Relaxed structures from a DFT study of O2 adsorbed on fluorinated bixbyite In2O3(111), with 3.4 bridging F per nm²

They can include metastable forms and reference structures, such as a clean host or a free molecule. Learned potentials proposed many of the starting structures, and made any amorphous part.

A slab (F12In48O68, net moment 2 μB), relaxed in r2SCAN+rVV10 with the first 43 atoms held:
128
Lattice="14.3236 0 0 -7.1618 12.4046 0 0 0 26" pbc="T T F"
F 4.151 0.143 5.001
F 12.12 3.526 5
F 5.206 8.733 5
F -0.077 6.39 5.285
F 1.662 9.144 5.285
F -1.592 9.274 5.285
O 3.451 6.006 5.653
O -3.689 6.41 5.653
O 0.231 12.391 5.653
O 8.844 3.03 5.839
O 5.36 3.228 5.839
O 7.274 6.145 5.839
O 10.521 0.148 5.889
O 2.026 3.216 5.889
O 8.93 9.039 5.889
In -1.907 5.341 6.19
In 3.485 8.084 6.189
In -1.586 11.382 6.19
In 3.672 1.929 6.34
In 7.034 1.99 6.258
In 10.812 2.217 6.339
In 9.079 5.097 6.258
In 5.365 5.315 6.258
In 6.994 8.256 6.339
In -0.003 8.269 6.433
In 1.715 5.209 6.535
In -3.512 8.311 6.535
In 1.789 11.287 6.535
In 0.351 2.24 6.654
In -5.401 10.977 6.654
In 5.042 11.591 6.654
O 1.878 0.639 6.799
O 12.827 1.309 6.797
O 6.772 10.455 6.797
O -0.246 4.362 7.107
O 3.502 10.012 7.106
O -3.265 10.432 7.107
O 5.278 0.785 7.202
O 11.001 4.179 7.202
O 5.2 7.438 7.201
O -1.668 7.31 7.318
O 1.661 7.307 7.317
O -0.001 10.191 7.318
O 7.312 2.246 8.328
O 5.448 4.946 8.328
O 8.718 5.21 8.328
O 10.553 1.845 8.535
O 3.48 2.34 8.536
O 7.445 8.218 8.535
O 1.934 4.872 8.707
O -3.913 8.29 8.708
O 1.971 11.644 8.707
O 0.293 2.021 8.834
O -5.562 11.137 8.834
O 5.261 11.649 8.834
In 2.06 0.867 9.153
In 5.42 1.287 9.208
In 12.538 1.352 9.154
In 10.495 4.051 9.208
In 5.563 7.064 9.207
In 6.879 10.184 9.153
In 0 4.138 9.312
In -3.581 10.332 9.312
In 3.574 10.336 9.312
In 7.159 4.134 9.367
In 8.757 1.205 9.464
In 3.824 4.215 9.464
In 1.783 6.92 9.47
In 8.897 6.982 9.464
In -2.064 7.398 9.472
In 0.273 10.489 9.472
O -0.298 6.248 9.786
O 1.895 9.024 9.787
O -1.606 9.537 9.788
O -1.927 3.396 9.932
O 5.18 9.039 9.931
O -3.261 12.373 9.931
O 6.878 0.049 10.125
O 10.837 5.933 10.125
O 3.762 6.421 10.125
O 5.598 3.042 10.38
O 8.885 3.328 10.38
O 6.995 6.033 10.379
O 1.663 0.966 11.297
O 12.652 0.959 11.297
O 7.162 10.479 11.297
O 9.125 0.847 11.466
O 0.254 3.931 11.516
O 3.33 4.075 11.465
O 9.023 7.481 11.466
O -3.889 10.218 11.517
O 3.626 10.661 11.517
O 1.491 6.966 11.813
O -1.877 7.627 11.809
O 0.378 10.211 11.818
In -0.351 6.034 11.972
In 2.108 9.083 11.972
In -1.768 9.691 11.975
In -1.707 3.061 12.1
In 5.36 9.398 12.099
In -3.662 12.352 12.098
In 14.321 0 12.162
In 7.332 0.01 12.319
In 3.502 6.046 12.319
In 10.645 6.347 12.317
In 10.841 0.183 12.443
In 1.896 2.923 12.443
In 8.74 9.299 12.442
In 8.96 2.958 12.46
In 5.24 3.164 12.46
In 7.279 6.282 12.459
O -1.775 11.628 12.747
O -2.02 5.059 12.752
O 3.788 8.126 12.75
O 7.054 2.115 12.875
O 8.962 5.054 12.874
O 5.463 5.235 12.874
O 3.667 1.842 13.009
O 10.892 2.258 13.008
O 6.918 8.306 13.008
F 0.057 1.885 13.326
F -5.564 11.41 13.327
F 5.497 11.514 13.326
F 2.173 4.755 13.638
F -4.129 8.146 13.636
F 1.953 11.909 13.639
O 0.081 8.129 14.474
O -0.848 8.894 14.568

A slab (F12In48O68, net moment 2 μB), relaxed in r2SCAN+rVV10 with the first 43 atoms held:
128
Lattice="14.3236 0 0 -7.1618 12.4046 0 0 0 26" pbc="T T F"
F 4.151 0.143 5.001
F 12.12 3.526 5
F 5.206 8.733 5
F -0.077 6.39 5.285
F 1.662 9.144 5.285
F -1.592 9.274 5.285
O 3.451 6.006 5.653
O -3.689 6.41 5.653
O 0.231 12.391 5.653
O 8.844 3.03 5.839
O 5.36 3.228 5.839
O 7.274 6.145 5.839
O 10.521 0.148 5.889
O 2.026 3.216 5.889
O 8.93 9.039 5.889
In -1.907 5.341 6.19
In 3.485 8.084 6.189
In -1.586 11.382 6.19
In 3.672 1.929 6.34
In 7.034 1.99 6.258
In 10.812 2.217 6.339
In 9.079 5.097 6.258
In 5.365 5.315 6.258
In 6.994 8.256 6.339
In -0.003 8.269 6.433
In 1.715 5.209 6.535
In -3.512 8.311 6.535
In 1.789 11.287 6.535
In 0.351 2.24 6.654
In -5.401 10.977 6.654
In 5.042 11.591 6.654
O 1.878 0.639 6.799
O 12.827 1.309 6.797
O 6.772 10.455 6.797
O -0.246 4.362 7.107
O 3.502 10.012 7.106
O -3.265 10.432 7.107
O 5.278 0.785 7.202
O 11.001 4.179 7.202
O 5.2 7.438 7.201
O -1.668 7.31 7.318
O 1.661 7.307 7.317
O -0.001 10.191 7.318
O 7.312 2.246 8.328
O 5.449 4.945 8.328
O 8.719 5.21 8.329
O 10.553 1.845 8.535
O 3.48 2.339 8.536
O 7.445 8.218 8.536
O 1.934 4.872 8.707
O -3.913 8.29 8.707
O 1.971 11.645 8.707
O 0.293 2.021 8.834
O -5.562 11.137 8.834
O 5.26 11.649 8.834
In 2.06 0.867 9.153
In 5.42 1.287 9.208
In 12.538 1.352 9.153
In 10.495 4.052 9.209
In 5.565 7.064 9.207
In 6.879 10.184 9.154
In -0.001 4.139 9.312
In -3.582 10.332 9.312
In 3.573 10.336 9.312
In 7.16 4.134 9.367
In 8.758 1.205 9.464
In 3.824 4.215 9.463
In 1.782 6.92 9.472
In 8.897 6.983 9.465
In -2.063 7.397 9.472
In 0.273 10.49 9.471
O -0.301 6.247 9.787
O 1.895 9.025 9.786
O -1.606 9.535 9.787
O -1.928 3.395 9.931
O 5.18 9.039 9.931
O -3.261 12.372 9.931
O 6.878 0.048 10.126
O 10.839 5.934 10.127
O 3.765 6.419 10.123
O 5.598 3.042 10.379
O 8.886 3.328 10.38
O 6.995 6.032 10.379
O 1.663 0.965 11.297
O 12.651 0.959 11.297
O 7.162 10.478 11.297
O 9.125 0.847 11.466
O 0.253 3.929 11.517
O 3.33 4.074 11.465
O 9.023 7.48 11.466
O -3.89 10.217 11.517
O 3.625 10.66 11.517
O 1.493 6.964 11.8
O -1.872 7.63 11.824
O 0.378 10.213 11.815
In -0.351 6.031 11.976
In 2.106 9.083 11.973
In -1.765 9.692 11.971
In -1.709 3.06 12.098
In 5.359 9.397 12.099
In -3.663 12.35 12.099
In 14.32 -0.001 12.162
In 7.332 0.01 12.32
In 3.502 6.046 12.314
In 10.645 6.347 12.321
In 10.84 0.182 12.443
In 1.896 2.922 12.442
In 8.739 9.298 12.443
In 8.96 2.957 12.46
In 5.239 3.163 12.459
In 7.279 6.282 12.46
O -2.024 5.055 12.748
O -1.775 11.625 12.75
O 3.786 8.126 12.752
O 7.054 2.114 12.875
O 8.961 5.053 12.875
O 5.462 5.235 12.873
O 3.666 1.841 13.009
O 10.891 2.256 13.009
O 6.917 8.304 13.007
F 0.057 1.883 13.326
F -5.563 11.41 13.326
F 5.496 11.513 13.326
F 2.167 4.76 13.635
F -4.138 8.143 13.641
F 1.953 11.909 13.638
O 0.432 8.361 14.506
O 0.028 7.226 14.568

A slab (F12In48O68, net moment 2 μB), relaxed in r2SCAN+rVV10 with the first 43 atoms held:
128
Lattice="14.3236 0 0 -7.1618 12.4046 0 0 0 26" pbc="T T F"
F 4.151 0.143 5.001
F 12.12 3.526 5
F 5.206 8.733 5
F -0.077 6.39 5.285
F 1.662 9.144 5.285
F -1.592 9.274 5.285
O 3.451 6.006 5.653
O -3.689 6.41 5.653
O 0.231 12.391 5.653
O 8.844 3.03 5.839
O 5.36 3.228 5.839
O 7.274 6.145 5.839
O 10.521 0.148 5.889
O 2.026 3.216 5.889
O 8.93 9.039 5.889
In -1.907 5.341 6.19
In 3.485 8.084 6.189
In -1.586 11.382 6.19
In 3.672 1.929 6.34
In 7.034 1.99 6.258
In 10.812 2.217 6.339
In 9.079 5.097 6.258
In 5.365 5.315 6.258
In 6.994 8.256 6.339
In -0.003 8.269 6.433
In 1.715 5.209 6.535
In -3.512 8.311 6.535
In 1.789 11.287 6.535
In 0.351 2.24 6.654
In -5.401 10.977 6.654
In 5.042 11.591 6.654
O 1.878 0.639 6.799
O 12.827 1.309 6.797
O 6.772 10.455 6.797
O -0.246 4.362 7.107
O 3.502 10.012 7.106
O -3.265 10.432 7.107
O 5.278 0.785 7.202
O 11.001 4.179 7.202
O 5.2 7.438 7.201
O -1.668 7.31 7.318
O 1.661 7.307 7.317
O -0.001 10.191 7.318
O 7.312 2.244 8.329
O 5.449 4.945 8.328
O 8.718 5.209 8.328
O 10.553 1.845 8.535
O 3.48 2.339 8.536
O 7.445 8.218 8.535
O 1.933 4.872 8.708
O -3.912 8.29 8.707
O 1.97 11.645 8.707
O 0.293 2.022 8.834
O -5.562 11.137 8.834
O 5.261 11.65 8.834
In 2.06 0.867 9.153
In 5.42 1.285 9.209
In 12.538 1.352 9.153
In 10.494 4.051 9.208
In 5.564 7.064 9.207
In 6.879 10.184 9.153
In -0.001 4.14 9.314
In -3.582 10.332 9.312
In 3.574 10.337 9.311
In 7.159 4.133 9.367
In 8.758 1.204 9.464
In 3.824 4.215 9.463
In 1.782 6.92 9.472
In 8.897 6.982 9.464
In -2.064 7.397 9.472
In 0.273 10.489 9.47
O -0.3 6.248 9.789
O 1.894 9.026 9.785
O -1.605 9.535 9.788
O -1.927 3.396 9.93
O 5.18 9.039 9.931
O -3.261 12.372 9.931
O 6.878 0.045 10.127
O 10.837 5.934 10.125
O 3.764 6.42 10.122
O 5.598 3.041 10.38
O 8.886 3.327 10.38
O 6.994 6.032 10.379
O 1.662 0.965 11.296
O 12.651 0.96 11.297
O 7.162 10.479 11.297
O 9.124 0.846 11.465
O 0.252 3.933 11.522
O 3.328 4.075 11.464
O 9.022 7.48 11.465
O -3.89 10.216 11.517
O 3.626 10.66 11.516
O 1.496 6.965 11.803
O -1.877 7.628 11.822
O 0.379 10.206 11.828
In -0.353 6.037 11.981
In 2.111 9.08 11.97
In -1.765 9.69 11.973
In -1.711 3.06 12.096
In 5.361 9.398 12.098
In -3.662 12.349 12.098
In 14.32 -0.001 12.162
In 7.333 0.008 12.322
In 3.502 6.046 12.315
In 10.641 6.344 12.319
In 10.84 0.182 12.443
In 1.895 2.92 12.441
In 8.74 9.297 12.443
In 8.959 2.956 12.46
In 5.239 3.162 12.459
In 7.277 6.282 12.459
O -2.031 5.052 12.745
O -1.775 11.624 12.749
O 3.79 8.125 12.75
O 7.053 2.113 12.875
O 8.957 5.052 12.875
O 5.461 5.234 12.874
O 3.666 1.84 13.008
O 10.89 2.255 13.009
O 6.918 8.305 13.008
F 0.059 1.883 13.328
F -5.563 11.41 13.326
F 5.497 11.514 13.326
F 2.176 4.749 13.644
F -4.141 8.14 13.641
F 1.955 11.917 13.642
O -0.012 6.734 14.572
O -0.075 5.902 15.441

A slab (F12In48O68, net moment 2 μB), relaxed in r2SCAN+rVV10 with the first 43 atoms held:
128
Lattice="14.3236 0 0 -7.1618 12.4046 0 0 0 26" pbc="T T F"
F 4.151 0.143 5.001
F 12.12 3.526 5
F 5.206 8.733 5
F -0.077 6.39 5.285
F 1.662 9.144 5.285
F -1.592 9.274 5.285
O 3.451 6.006 5.653
O -3.689 6.41 5.653
O 0.231 12.391 5.653
O 8.844 3.03 5.839
O 5.36 3.228 5.839
O 7.274 6.145 5.839
O 10.521 0.148 5.889
O 2.026 3.216 5.889
O 8.93 9.039 5.889
In -1.907 5.341 6.19
In 3.485 8.084 6.189
In -1.586 11.382 6.19
In 3.672 1.929 6.34
In 7.034 1.99 6.258
In 10.812 2.217 6.339
In 9.079 5.097 6.258
In 5.365 5.315 6.258
In 6.994 8.256 6.339
In -0.003 8.269 6.433
In 1.715 5.209 6.535
In -3.512 8.311 6.535
In 1.789 11.287 6.535
In 0.351 2.24 6.654
In -5.401 10.977 6.654
In 5.042 11.591 6.654
O 1.878 0.639 6.799
O 12.827 1.309 6.797
O 6.772 10.455 6.797
O -0.246 4.362 7.107
O 3.502 10.012 7.106
O -3.265 10.432 7.107
O 5.278 0.785 7.202
O 11.001 4.179 7.202
O 5.2 7.438 7.201
O -1.668 7.31 7.318
O 1.661 7.307 7.317
O -0.001 10.191 7.318
O 7.312 2.246 8.328
O 5.448 4.946 8.329
O 8.717 5.21 8.328
O 10.553 1.845 8.536
O 3.48 2.339 8.536
O 7.445 8.218 8.535
O 1.934 4.872 8.707
O -3.913 8.29 8.708
O 1.97 11.645 8.707
O 0.293 2.021 8.834
O -5.562 11.137 8.834
O 5.261 11.65 8.834
In 2.06 0.867 9.153
In 5.42 1.286 9.209
In 12.538 1.352 9.154
In 10.494 4.05 9.208
In 5.563 7.064 9.207
In 6.879 10.184 9.153
In -0.001 4.139 9.312
In -3.581 10.332 9.312
In 3.574 10.336 9.311
In 7.159 4.134 9.367
In 8.757 1.205 9.465
In 3.824 4.215 9.464
In 1.783 6.92 9.47
In 8.897 6.982 9.464
In -2.064 7.398 9.472
In 0.273 10.489 9.472
O -0.297 6.248 9.786
O 1.895 9.024 9.787
O -1.606 9.538 9.787
O -1.927 3.396 9.932
O 5.18 9.039 9.931
O -3.261 12.373 9.931
O 6.879 0.048 10.126
O 10.836 5.932 10.124
O 3.762 6.421 10.125
O 5.598 3.042 10.38
O 8.885 3.327 10.38
O 6.994 6.032 10.379
O 1.663 0.966 11.297
O 12.652 0.96 11.298
O 7.162 10.479 11.297
O 9.125 0.847 11.466
O 0.254 3.931 11.517
O 3.33 4.075 11.465
O 9.022 7.481 11.466
O -3.889 10.218 11.517
O 3.627 10.661 11.516
O 1.491 6.967 11.813
O -1.879 7.626 11.805
O 0.378 10.209 11.821
In -0.352 6.035 11.972
In 2.109 9.083 11.972
In -1.767 9.691 11.975
In -1.707 3.062 12.1
In 5.36 9.398 12.098
In -3.662 12.352 12.098
In 14.321 0 12.162
In 7.333 0.01 12.32
In 3.502 6.046 12.319
In 10.644 6.346 12.316
In 10.841 0.183 12.442
In 1.896 2.923 12.442
In 8.74 9.299 12.442
In 8.96 2.957 12.46
In 5.24 3.163 12.46
In 7.278 6.282 12.459
O -1.775 11.628 12.747
O -2.02 5.06 12.753
O 3.789 8.126 12.75
O 7.054 2.115 12.875
O 8.961 5.054 12.874
O 5.463 5.235 12.874
O 3.666 1.842 13.009
O 10.892 2.258 13.008
O 6.919 8.306 13.008
F 0.057 1.885 13.326
F -5.564 11.41 13.326
F 5.497 11.514 13.326
F 2.172 4.756 13.637
F -4.128 8.145 13.636
F 1.954 11.909 13.639
O -0.018 8.018 14.487
O -0.903 8.835 14.569
